Relaxed structures from a DFT study of interstitial H in amorphous In-Ga-Zn oxide (In:Ga:Zn = 1:3:2)

They can include metastable forms and reference structures, such as a clean host or a free molecule. Learned potentials proposed many of the starting structures, and made any amorphous part.

A periodic cell (Ga36HIn12O96Zn24, charge +1), relaxed in HSE06:
169
Lattice="12.808 0 0 0 12.808 0 0 0 12.808" pbc="T T T"
Zn 3.228 10.55 0
Ga 4.851 7.798 0.052
O 0.502 2.828 0.237
O 1.536 9.741 0.243
Ga 1.801 7.917 0.303
Ga 4.863 4.692 0.4
O 7.56 12.462 0.392
O 10.55 1.55 0.489
O 7.899 2.181 0.75
O 9.949 4.466 0.782
O 10.335 7.848 0.803
O 4.79 9.507 0.795
In 1.592 1.008 0.901
Ga 8.255 10.858 0.89
O 5.048 0.395 1.127
O 5.091 6.369 1.226
O 2.652 12.023 1.428
Ga 6.775 0.92 1.503
O 12.091 10.643 1.466
In 10.961 12.426 1.501
O 5.472 3.478 1.673
Zn 9.669 6.115 1.732
O 7.943 7.01 1.696
Ga 10.057 2.874 1.757
Ga 0.527 3.59 2.001
O 2.419 7.685 2.026
O 2.169 2.656 2.159
O 9.545 10.916 2.193
Zn 0.994 11.203 2.211
O 0.126 0.267 2.256
O 7.139 10.329 2.31
In 10.896 9.185 2.354
Ga 6.396 6.684 2.535
Ga 4.071 12.464 2.524
Ga 5.442 9.649 2.579
O 0.778 5.211 2.743
O 11.712 3.035 2.78
O 12.433 7.996 2.982
In 3.955 3.081 3.074
Zn 6.999 3.411 3.088
Zn 2.522 6.009 3.126
O 10.225 0.724 3.156
O 6.971 1.021 3.316
O 8.927 3.038 3.266
Ga 1.377 8.444 3.336
O 5.742 8.084 3.48
O 4.541 10.985 3.463
O 10.147 5.875 3.577
O 3.854 1.029 3.771
O 3.99 5.027 3.789
O 1.405 10.183 3.782
Ga 8.353 10.453 3.765
O 6.903 5.425 3.854
In 12.159 1.096 4.037
O 9.678 9.173 4.044
Ga 8.675 1.109 4.077
In 12.294 6.276 4.131
Zn 10.612 3.796 4.45
O 5.635 3.126 4.624
Ga 8.613 5.802 4.622
O 1.693 7.169 4.646
O 1.108 1.92 4.882
O 8.726 12.01 4.926
O 12.121 11.96 4.958
Ga 2.591 1.003 5.239
Zn 5.516 1.261 5.158
Ga 5.328 4.933 5.164
O 7.163 9.994 5.18
Ga 0.81 11.003 5.341
O 12.073 4.821 5.535
Zn 6.145 8.395 5.531
O 2.354 12.012 5.503
O 11.28 2.24 5.612
O 4.227 8.889 5.578
O 8.291 7.287 5.696
O 11.416 7.583 5.735
Ga 9.778 8.422 5.712
In 4.141 10.887 5.655
O 8.386 1.69 5.843
O 9.29 4.571 5.801
Zn 10.513 11.61 5.905
Zn 0.326 3.292 6.031
O 5.696 12.333 5.974
Ga 7.325 11.534 6.157
In 3.005 7.383 6.304
O 3.849 1.43 6.497
O 4.284 5.713 6.527
O 6.751 5.01 6.593
Zn 7.889 3.437 6.667
O 0.578 9.876 6.739
Ga 10.007 1.705 6.8
O 9.904 9.939 6.789
Ga 12.602 8.216 6.938
Zn 10.695 5.171 7.081
O 1.7 3.703 7.309
O 1.163 7.064 7.383
O 10.581 0.111 7.458
Ga 7.801 6.587 7.523
O 6.419 7.853 7.484
O 3.746 11.228 7.829
Ga 3.917 0.229 7.892
O 9.658 6.723 7.933
O 9.484 2.952 8.043
O 7.688 11.354 7.96
Zn 0.935 5.282 8.115
O 3.437 8.305 8.201
In 5.385 4.931 8.258
O 11.971 4.475 8.354
Ga 9.201 10.403 8.413
O 11.905 8.613 8.6
Ga 2.358 2.781 8.698
O 6.767 3.053 8.691
Ga 5.126 7.931 8.787
Zn 0.245 10.258 8.752
O 2.492 0.952 8.86
O 5.266 0.547 9.096
O 4.065 3.452 9.116
O 7.25 5.763 9.117
Ga 11.244 0.014 9.184
Zn 1.795 7.822 9.238
Ga 10.414 7.734 9.287
Ga 3.498 10.18 9.341
O 0.09 12.067 9.309
Zn 6.959 12.445 9.391
Ga 8.415 2.614 9.462
Ga 5.398 2.291 9.645
Ga 12.068 3.304 9.716
O 4.823 6.343 9.737
O 9.179 9.086 9.722
O 10.076 11.466 9.67
O 5.148 9.451 9.835
O 1.782 9.667 9.783
O 1.542 6.021 9.927
O 8.284 0.884 10.104
O 11.373 1.614 10.14
O 1.107 3.033 10.093
In 1.647 0.004 10.517
O 11.086 6.882 10.755
Zn 3.276 5.912 10.868
Ga 6.914 6.128 10.876
Zn 12.774 5.793 11.015
O 3.354 11.531 11.042
O 8.781 3.311 11.117
O 11.537 4.266 11.21
Zn 6.511 9.675 11.167
Ga 9.89 10.407 11.21
O 6.286 11.664 11.177
O 5.72 1.97 11.405
O 11.518 9.619 11.545
O 8.637 6.172 11.623
Ga 9.815 4.748 11.747
In 4.624 0.277 11.804
Zn 2.082 3.214 11.823
O 6.099 4.788 11.843
O 6.391 7.759 11.782
O 2.755 1.313 11.915
H 6.861 11.972 11.927
Zn 12.033 1.73 12.04
O 3.261 7.569 12.012
In 8.946 0.912 12.059
Zn 7.063 3.21 12.197
Ga 11.529 7.916 12.214
O 8.323 9.732 12.22
O 0.332 12.736 12.183
O 3.264 4.606 12.334
Zn 0.009 10.768 12.387
O 9.991 11.879 12.409
O 0.305 7.054 12.538
Zn 8.338 7.759 12.773

A periodic cell (Ga36HIn12O96Zn24, charge +1), relaxed in r2SCAN:
169
Lattice="12.808 0 0 0 12.808 0 0 0 12.808" pbc="T T T"
Ga 4.893 7.845 0.007
Zn 3.214 10.589 0.009
O 0.483 2.829 0.173
O 1.545 9.721 0.212
Ga 1.851 7.909 0.287
Ga 4.851 4.758 0.362
O 10.515 1.623 0.537
O 7.812 12.578 0.56
O 9.996 4.548 0.758
O 10.339 7.832 0.776
O 4.76 9.528 0.801
In 1.645 1.008 0.882
O 7.874 2.316 0.852
Ga 8.082 10.835 0.873
O 5.113 0.371 1.153
O 5.103 6.423 1.2
O 2.652 11.995 1.43
O 12.085 10.694 1.46
In 10.889 12.461 1.529
Ga 6.829 0.942 1.568
O 5.458 3.525 1.601
O 7.936 7.071 1.627
Ga 9.993 2.946 1.743
Zn 9.633 6.152 1.791
Ga 0.457 3.594 1.946
O 2.432 7.696 2.029
O 9.484 10.884 2.097
O 2.102 2.659 2.155
O 0.13 0.311 2.257
In 10.868 9.209 2.304
O 7.039 10.332 2.306
Zn 0.958 11.262 2.268
Ga 6.426 6.696 2.516
Ga 4.088 12.426 2.513
Ga 5.359 9.601 2.61
O 0.714 5.222 2.683
O 11.665 3.051 2.781
O 12.399 7.98 2.896
In 3.938 3.041 2.967
Zn 7.005 3.501 3.021
Zn 2.458 5.992 3.072
O 10.226 0.663 3.247
O 8.9 3.011 3.291
Ga 1.327 8.444 3.306
O 6.957 0.914 3.396
O 5.739 8.056 3.507
O 4.485 10.948 3.495
O 3.792 0.994 3.735
O 3.914 5.001 3.735
O 10.055 5.88 3.652
Ga 8.29 10.453 3.739
O 6.928 5.434 3.815
O 1.376 10.179 3.795
O 9.557 9.106 3.932
In 12.17 1.132 4.047
Ga 8.667 1.086 4.126
In 12.241 6.27 4.121
O 5.573 3.054 4.439
Zn 10.539 3.793 4.448
O 1.614 7.137 4.609
Ga 8.537 5.785 4.782
O 8.69 11.973 4.928
Zn 5.524 1.193 5.024
O 1.085 1.966 5.029
O 12.123 11.98 4.976
Ga 5.158 4.792 5.133
O 7.098 9.978 5.168
Ga 2.59 1.02 5.253
Ga 0.799 11.008 5.367
O 12.003 4.803 5.535
O 2.339 12.028 5.528
O 11.219 2.214 5.617
O 11.466 7.693 5.624
Zn 6.111 8.357 5.55
Ga 9.807 8.451 5.605
O 4.176 8.822 5.553
In 4.085 10.828 5.682
O 9.18 4.438 5.834
O 8.357 1.616 5.925
O 8.375 7.294 5.895
Zn 10.497 11.645 5.893
O 5.628 12.324 6.011
Zn 0.194 3.278 6.155
Ga 7.275 11.521 6.163
In 2.924 7.307 6.26
O 6.501 4.788 6.417
O 3.888 1.496 6.46
O 3.989 5.457 6.532
Zn 7.726 3.342 6.627
O 9.941 9.949 6.693
O 0.634 9.869 6.769
Ga 9.998 1.669 6.854
H 2.802 4.336 6.882
Ga 12.572 8.241 6.928
Zn 10.632 4.827 7.166
O 2.009 3.859 7.29
O 1.056 7.012 7.384
O 10.525 0.052 7.52
O 6.351 7.791 7.465
Ga 4.054 0.232 7.811
Ga 8.088 7.056 7.875
O 3.748 11.23 7.858
O 9.922 6.399 8.015
O 7.663 11.296 7.951
O 9.725 2.971 8.125
O 12.25 3.974 8.069
O 3.384 8.092 8.138
In 5.488 5.026 8.201
Zn 0.864 5.29 8.178
Ga 9.118 10.226 8.31
O 6.933 3.071 8.635
O 11.891 8.661 8.601
Ga 2.531 2.78 8.739
O 2.572 0.95 8.78
Ga 5.065 7.963 8.768
Zn 0.272 10.275 8.765
O 5.384 0.574 9.024
O 8.85 8.537 9.028
O 4.205 3.484 9.124
O 7.344 5.824 9.061
Ga 10.528 7.607 9.246
Zn 1.795 7.81 9.226
Ga 11.13 12.695 9.259
O 0.041 12.049 9.384
Ga 8.546 2.609 9.456
Ga 3.483 10.334 9.475
Zn 7.038 12.375 9.477
Ga 5.555 2.302 9.598
O 10.04 11.15 9.637
Ga 12.119 3.128 9.683
O 4.923 6.358 9.776
O 5.053 9.435 9.847
O 1.801 9.64 9.771
O 1.546 5.985 9.923
O 8.473 0.837 10.011
O 1.198 2.959 10.055
O 11.384 1.505 10.205
In 1.676 0.107 10.482
Zn 3.317 5.92 10.825
Ga 6.89 6.191 10.819
O 11.134 6.885 10.795
O 11.526 4.278 11.01
O 3.346 11.552 11.024
Zn 0.009 5.74 11.074
O 8.809 3.282 11.156
Zn 6.431 9.807 11.165
O 6.358 11.683 11.173
O 5.886 1.97 11.359
Ga 10.013 10.58 11.397
O 8.638 6.19 11.553
O 11.565 9.625 11.571
Ga 9.834 4.778 11.705
O 6.447 7.874 11.749
In 4.828 0.216 11.777
Zn 2.125 3.19 11.827
O 6.102 4.845 11.81
O 2.885 1.32 11.913
In 8.915 1.001 12.047
O 3.298 7.568 11.974
Zn 12.009 1.594 12.1
Zn 7.063 3.288 12.243
Ga 11.59 7.919 12.246
O 8.463 9.79 12.17
O 0.429 12.748 12.192
O 3.243 4.639 12.309
O 10.294 12.145 12.253
Zn 0.066 10.809 12.397
O 0.353 7.017 12.548
Zn 8.394 7.779 12.703

A periodic cell (Ga36HIn12O96Zn24, charge +1), relaxed in HSE06:
169
Lattice="12.808 0 0 0 12.808 0 0 0 12.808" pbc="T T T"
Ga 4.898 7.839 0.017
Zn 3.211 10.586 0.015
O 0.479 2.82 0.183
O 1.547 9.716 0.208
Ga 1.848 7.909 0.293
Ga 4.86 4.764 0.366
O 10.505 1.618 0.546
O 7.789 12.548 0.558
O 7.84 2.278 0.805
O 9.994 4.547 0.761
O 10.347 7.843 0.784
O 4.764 9.522 0.805
In 1.631 1.002 0.884
Ga 8.097 10.821 0.888
O 5.105 0.358 1.147
O 5.121 6.422 1.206
O 2.64 12 1.433
O 12.081 10.695 1.475
In 10.888 12.456 1.545
Ga 6.82 0.922 1.56
O 5.45 3.528 1.605
O 7.942 7.084 1.631
Ga 10.024 2.953 1.746
Zn 9.633 6.156 1.793
Ga 0.464 3.585 1.954
O 2.41 7.686 2.034
O 2.107 2.65 2.146
O 9.493 10.877 2.105
O 0.122 0.314 2.257
In 10.876 9.206 2.309
O 7.056 10.314 2.316
Zn 0.953 11.267 2.279
Ga 6.439 6.701 2.525
Ga 4.079 12.421 2.507
Ga 5.369 9.602 2.609
O 0.702 5.21 2.696
O 11.674 3.043 2.783
O 12.389 7.976 2.924
In 3.937 3.035 2.954
Zn 6.999 3.504 3.034
Zn 2.444 5.985 3.087
O 10.233 0.653 3.257
O 8.902 2.998 3.264
Ga 1.319 8.435 3.314
O 6.963 0.923 3.382
O 5.736 8.056 3.504
O 4.489 10.948 3.483
O 3.782 0.991 3.72
O 3.893 4.973 3.746
O 10.061 5.869 3.652
Ga 8.301 10.444 3.748
O 6.952 5.434 3.805
O 1.36 10.169 3.794
O 9.583 9.115 3.94
Ga 8.668 1.089 4.116
In 12.169 1.126 4.051
In 12.234 6.264 4.127
O 5.554 3.042 4.432
Zn 10.535 3.786 4.455
O 1.621 7.139 4.615
Ga 8.547 5.787 4.781
O 8.687 11.969 4.924
Zn 5.514 1.177 5.011
O 1.079 1.95 5.026
O 12.133 11.985 4.98
Ga 2.583 1.006 5.236
Ga 5.116 4.755 5.153
O 7.125 9.963 5.179
Ga 0.799 11.005 5.361
O 12.002 4.802 5.533
O 2.342 12.015 5.511
O 11.225 2.212 5.614
O 11.467 7.684 5.636
Zn 6.1 8.368 5.552
Ga 9.817 8.454 5.61
O 4.17 8.837 5.557
In 4.086 10.834 5.677
O 9.176 4.441 5.835
O 8.372 1.623 5.909
O 8.397 7.288 5.901
Zn 10.499 11.649 5.889
O 5.636 12.298 5.979
Zn 0.194 3.277 6.15
Ga 7.281 11.511 6.16
In 2.93 7.312 6.255
O 3.874 1.467 6.445
O 6.464 4.755 6.42
O 3.971 5.462 6.532
Zn 7.74 3.348 6.657
O 9.954 9.953 6.693
Ga 10.001 1.669 6.845
O 0.625 9.872 6.76
H 2.792 4.34 6.894
Ga 12.579 8.242 6.925
Zn 10.631 4.833 7.167
O 2.006 3.857 7.294
O 1.064 7.017 7.374
O 10.539 0.062 7.519
O 6.352 7.787 7.462
Ga 4.033 0.236 7.815
Ga 8.092 7.071 7.88
O 3.739 11.24 7.854
O 7.684 11.308 7.945
O 9.915 6.399 8.029
O 9.71 2.958 8.118
O 12.247 3.984 8.079
O 3.393 8.088 8.12
In 5.483 5.04 8.199
Zn 0.87 5.297 8.18
Ga 9.138 10.244 8.308
O 6.953 3.08 8.65
O 11.899 8.664 8.593
Zn 0.292 10.282 8.75
O 2.582 0.967 8.811
Ga 2.533 2.794 8.751
Ga 5.065 7.958 8.762
O 5.408 0.588 8.958
O 8.866 8.553 9.012
O 4.217 3.484 9.089
O 7.326 5.851 9.064
Ga 10.534 7.618 9.235
Zn 1.805 7.816 9.204
Ga 11.16 12.706 9.248
O 0.065 12.059 9.376
Ga 8.557 2.6 9.469
Ga 3.492 10.343 9.47
Zn 7.035 12.386 9.472
Ga 5.557 2.299 9.561
O 10.055 11.17 9.642
Ga 12.135 3.147 9.696
O 4.906 6.356 9.762
O 5.053 9.434 9.831
O 1.817 9.645 9.754
O 1.539 6.003 9.924
O 8.46 0.845 10.052
O 1.211 2.995 10.06
O 11.411 1.513 10.195
In 1.684 0.097 10.493
Zn 3.309 5.923 10.834
Ga 6.901 6.192 10.828
O 11.137 6.916 10.789
O 11.521 4.299 11.008
O 3.348 11.558 11.024
Zn 0 5.769 11.074
O 8.807 3.292 11.154
Zn 6.42 9.814 11.158
O 6.323 11.691 11.154
O 5.832 1.974 11.327
Ga 10.011 10.597 11.4
O 8.647 6.192 11.556
O 11.552 9.639 11.585
Ga 9.828 4.771 11.713
O 6.441 7.874 11.746
In 4.819 0.221 11.784
Zn 2.13 3.18 11.848
O 6.111 4.857 11.821
O 2.872 1.305 11.927
O 3.301 7.56 11.997
In 8.9 0.986 12.078
Zn 11.999 1.58 12.107
Zn 7.041 3.264 12.201
Ga 11.583 7.933 12.245
O 8.464 9.799 12.171
O 0.43 12.745 12.188
O 3.259 4.63 12.309
O 10.281 12.147 12.282
Zn 0.062 10.805 12.414
O 0.343 7.035 12.554
Zn 8.396 7.782 12.704

A periodic cell (Ga36HIn12O96Zn24, charge +1), relaxed in r2SCAN:
169
Lattice="12.808 0 0 0 12.808 0 0 0 12.808" pbc="T T T"
Ga 4.829 7.841 0.024
O 1.506 9.721 0.094
Zn 3.187 10.572 0.058
O 0.485 2.832 0.195
Ga 1.778 7.904 0.163
Ga 4.831 4.714 0.373
O 10.449 1.555 0.462
O 7.798 12.687 0.499
O 10.34 7.792 0.71
O 4.73 9.522 0.815
In 1.629 1.01 0.899
O 9.92 4.398 0.854
Ga 8.125 10.937 0.853
O 5.138 0.296 1.21
O 7.808 2.447 1.219
O 5.039 6.404 1.2
O 12.079 10.661 1.44
O 2.64 11.995 1.455
In 10.89 12.43 1.467
O 5.366 3.486 1.625
Ga 6.831 0.909 1.652
Zn 9.733 6.111 1.694
O 7.949 6.935 1.666
Ga 9.917 2.764 1.85
O 2.379 7.688 1.908
Ga 0.456 3.578 1.969
O 9.491 10.912 2.122
O 0.086 0.292 2.234
O 2.1 2.646 2.179
Zn 0.925 11.263 2.241
In 10.858 9.18 2.27
O 7.061 10.418 2.294
Ga 6.371 6.679 2.488
Ga 5.4 9.658 2.591
Ga 4.066 12.428 2.561
O 0.738 5.218 2.666
O 11.676 3.006 2.794
Zn 7.032 3.426 2.946
O 12.407 8.004 2.92
In 3.911 3.059 3.048
Zn 2.499 5.999 2.974
O 10.158 0.773 3.12
Ga 1.354 8.457 3.236
O 6.955 0.874 3.48
O 8.941 3.059 3.472
O 10.188 5.905 3.536
O 5.73 8.077 3.457
O 4.489 10.948 3.524
O 3.974 5.051 3.667
O 1.417 10.187 3.745
Ga 8.34 10.494 3.735
O 3.833 1.015 3.774
O 6.888 5.423 3.825
In 12.129 1.104 4.037
O 9.648 9.182 3.983
In 12.318 6.289 4.12
Ga 8.668 1.104 4.185
O 5.668 3.113 4.531
Zn 10.633 3.794 4.472
Ga 8.641 5.803 4.533
O 1.676 7.145 4.535
O 1.084 1.894 4.934
O 12.095 11.945 4.941
Ga 5.331 4.899 5.012
O 8.756 11.998 4.973
Zn 5.56 1.221 5.09
O 7.118 10.011 5.123
Ga 2.597 1.009 5.275
Ga 0.812 11.01 5.303
O 12.09 4.824 5.543
Zn 6.121 8.387 5.467
O 8.272 7.295 5.584
Ga 9.768 8.418 5.649
O 4.187 8.845 5.629
O 2.356 12.01 5.551
O 11.249 2.232 5.659
O 11.422 7.617 5.699
In 4.137 10.855 5.719
O 9.305 4.635 5.785
O 8.365 1.662 5.959
Zn 10.521 11.594 5.968
Zn 0.274 3.25 6.096
O 5.688 12.332 6.052
In 2.953 7.255 6.199
Ga 7.323 11.499 6.189
O 4.242 5.529 6.367
O 3.905 1.476 6.473
Zn 7.95 3.471 6.583
O 6.783 5.001 6.708
O 0.617 9.876 6.702
O 9.891 9.891 6.775
Ga 10.005 1.707 6.901
Ga 12.541 8.261 6.96
Zn 10.738 5.213 7.077
O 1.733 3.693 7.291
O 1.051 7.041 7.347
Ga 7.81 6.551 7.376
O 6.406 7.798 7.362
O 10.627 0.108 7.496
O 9.677 6.699 7.85
Ga 4.054 0.265 7.866
O 3.854 11.242 7.912
O 7.673 11.223 7.976
O 9.408 3.016 8.075
In 5.186 4.829 8.125
Zn 0.896 5.252 8.064
O 3.496 7.634 8.153
O 11.988 4.288 8.278
Ga 9.167 10.197 8.43
O 11.966 8.886 8.611
Ga 2.312 2.722 8.682
Ga 5.181 7.86 8.718
Zn 0.496 10.382 8.666
O 2.539 0.905 8.79
O 6.668 3.354 8.986
O 5.35 0.67 9.099
O 3.962 3.455 9.22
Zn 1.865 7.76 9.168
Ga 11.22 12.72 9.237
O 7.688 6.319 9.287
H 11.749 8.259 9.341
O 0.123 12.088 9.384
Zn 6.942 12.334 9.416
Ga 8.321 2.661 9.485
Ga 3.629 10.359 9.542
O 1.965 9.593 9.629
O 10.044 11.335 9.625
Ga 12.015 3.196 9.722
Ga 9.427 7.084 9.709
Ga 5.357 2.362 9.821
O 5.096 6.2 9.765
O 8.994 8.964 9.815
O 5.138 9.325 9.808
O 8.276 0.88 9.936
O 1.559 5.94 9.867
O 1.05 2.826 10.109
O 11.257 1.537 10.213
O 11.175 7.051 10.439
In 1.695 0.134 10.537
Zn 3.323 5.883 10.757
Zn 12.734 5.773 10.88
Ga 6.783 6.147 10.868
O 11.473 4.297 11.129
Zn 6.579 9.718 11.098
O 3.374 11.531 11.064
O 6.342 11.611 11.128
O 8.749 3.176 11.231
Ga 9.879 10.345 11.207
O 5.776 1.973 11.545
O 8.827 6.211 11.513
O 11.531 9.613 11.533
In 9.025 0.818 11.846
Zn 2.101 3.179 11.804
Ga 9.788 4.605 11.847
O 6.425 7.79 11.821
In 4.866 0.131 11.86
O 2.884 1.301 11.948
O 3.282 7.538 11.909
O 6.243 4.806 11.976
Zn 12.014 1.666 12.096
Ga 11.512 7.882 12.081
O 3.283 4.598 12.228
O 0.37 12.765 12.201
O 8.356 9.74 12.28
O 10.142 11.896 12.27
Zn 7.079 3.15 12.407
O 0.286 7.008 12.408
Zn 12.786 10.813 12.354
Zn 8.319 7.778 12.795

A periodic cell (Ga36HIn12O96Zn24, charge +1), relaxed in HSE06:
169
Lattice="12.808 0 0 0 12.808 0 0 0 12.808" pbc="T T T"
Ga 4.81 7.837 0.06
O 1.504 9.719 0.09
Zn 3.176 10.577 0.06
O 0.474 2.82 0.196
Ga 1.766 7.906 0.172
Ga 4.837 4.718 0.379
O 10.439 1.536 0.47
O 7.77 12.66 0.499
O 10.337 7.799 0.723
O 9.924 4.402 0.843
O 4.715 9.521 0.832
In 1.607 1.001 0.895
Ga 8.144 10.924 0.856
O 5.129 0.297 1.203
O 7.791 2.427 1.184
O 5.042 6.397 1.222
O 12.073 10.659 1.458
O 2.628 12.003 1.459
In 10.885 12.42 1.486
Ga 6.824 0.901 1.643
O 5.359 3.483 1.625
Zn 9.726 6.107 1.704
O 7.944 6.927 1.664
Ga 9.923 2.775 1.83
O 2.349 7.681 1.914
Ga 0.443 3.565 1.965
O 9.495 10.9 2.127
O 0.074 0.29 2.231
O 2.088 2.635 2.163
In 10.863 9.176 2.275
O 7.075 10.405 2.296
Zn 0.919 11.267 2.258
Ga 6.38 6.685 2.497
Ga 5.407 9.668 2.592
Ga 4.059 12.427 2.552
O 0.7 5.206 2.663
O 11.665 2.99 2.781
Zn 7.026 3.401 2.94
In 3.899 3.036 3.017
Zn 2.459 5.984 2.973
O 12.392 8.004 2.96
O 10.169 0.742 3.141
Ga 1.344 8.445 3.253
O 8.938 3.039 3.438
O 6.959 0.887 3.466
O 10.17 5.895 3.546
O 5.73 8.085 3.451
O 4.496 10.959 3.517
O 3.925 5.008 3.65
O 1.403 10.175 3.749
Ga 8.346 10.487 3.738
O 3.82 1.014 3.759
O 6.876 5.431 3.843
In 12.127 1.095 4.036
O 9.663 9.187 3.985
In 12.299 6.281 4.126
Ga 8.671 1.103 4.175
O 5.655 3.109 4.517
Zn 10.629 3.778 4.466
O 1.681 7.133 4.538
Ga 8.636 5.795 4.562
O 1.082 1.88 4.918
O 12.107 11.945 4.938
Ga 5.291 4.884 4.961
O 8.751 11.99 4.969
Zn 5.549 1.212 5.077
O 7.137 9.999 5.128
Ga 2.589 0.996 5.261
Ga 0.811 11.002 5.305
O 12.088 4.816 5.53
Zn 6.09 8.405 5.461
O 2.354 12 5.542
O 11.258 2.222 5.649
O 8.313 7.286 5.612
Ga 9.782 8.428 5.645
O 4.157 8.871 5.612
O 11.417 7.599 5.731
In 4.134 10.871 5.716
O 9.308 4.604 5.777
O 8.38 1.665 5.944
Zn 10.526 11.598 5.959
O 5.695 12.313 6.025
Zn 0.289 3.252 6.075
In 2.967 7.258 6.188
Ga 7.328 11.491 6.183
O 4.274 5.542 6.337
O 3.896 1.451 6.453
Zn 7.963 3.471 6.625
O 0.599 9.878 6.701
O 6.816 5.011 6.773
O 9.915 9.891 6.782
Ga 10.012 1.699 6.885
Ga 12.555 8.254 6.963
Zn 10.732 5.188 7.083
O 1.737 3.687 7.288
O 1.075 7.041 7.323
O 6.381 7.797 7.324
Ga 7.801 6.572 7.397
O 10.646 0.112 7.49
Ga 4.052 0.276 7.866
O 9.647 6.621 7.912
O 3.867 11.258 7.91
O 7.7 11.244 7.968
O 9.415 2.98 8.082
In 5.19 4.847 8.109
Zn 0.907 5.255 8.061
O 3.522 7.612 8.132
O 12.002 4.292 8.281
Ga 9.199 10.238 8.43
O 12.015 8.851 8.629
Ga 2.325 2.734 8.682
Ga 5.2 7.852 8.715
Zn 0.51 10.378 8.671
O 2.565 0.923 8.819
O 5.391 0.701 9.032
O 6.708 3.375 9.014
Zn 1.888 7.764 9.134
O 3.993 3.453 9.166
Ga 11.256 12.737 9.223
O 7.61 6.532 9.322
H 11.763 8.236 9.352
O 0.155 12.1 9.367
Zn 6.944 12.344 9.414
Ga 8.345 2.644 9.504
Ga 3.648 10.369 9.535
O 1.997 9.595 9.606
O 10.081 11.363 9.631
Ga 12.044 3.214 9.728
Ga 9.412 7.115 9.732
Ga 5.38 2.369 9.786
O 5.074 6.187 9.762
O 9.046 9.011 9.816
O 5.146 9.321 9.792
O 1.554 5.959 9.865
O 8.277 0.878 9.985
O 1.077 2.864 10.106
O 11.302 1.549 10.196
In 1.708 0.126 10.54
O 11.165 7.079 10.453
Zn 3.307 5.885 10.771
Zn 12.726 5.807 10.876
Ga 6.748 6.173 10.881
O 11.479 4.315 11.119
Zn 6.551 9.728 11.117
O 3.378 11.538 11.062
O 6.298 11.621 11.11
O 8.763 3.179 11.237
Ga 9.879 10.349 11.197
O 5.743 1.98 11.519
O 8.829 6.205 11.494
O 11.52 9.623 11.556
Zn 2.104 3.169 11.822
Ga 9.797 4.61 11.838
In 4.855 0.146 11.864
In 9.007 0.797 11.884
O 3.274 7.529 11.938
O 6.396 7.798 11.854
O 2.869 1.285 11.963
O 6.249 4.825 11.991
Zn 12.005 1.649 12.094
Ga 11.502 7.895 12.093
O 3.295 4.588 12.232
O 0.372 12.759 12.19
O 8.342 9.737 12.274
O 10.11 11.88 12.3
Zn 7.07 3.148 12.374
O 0.272 7.023 12.418
Zn 12.78 10.81 12.373
Zn 8.31 7.774 12.795
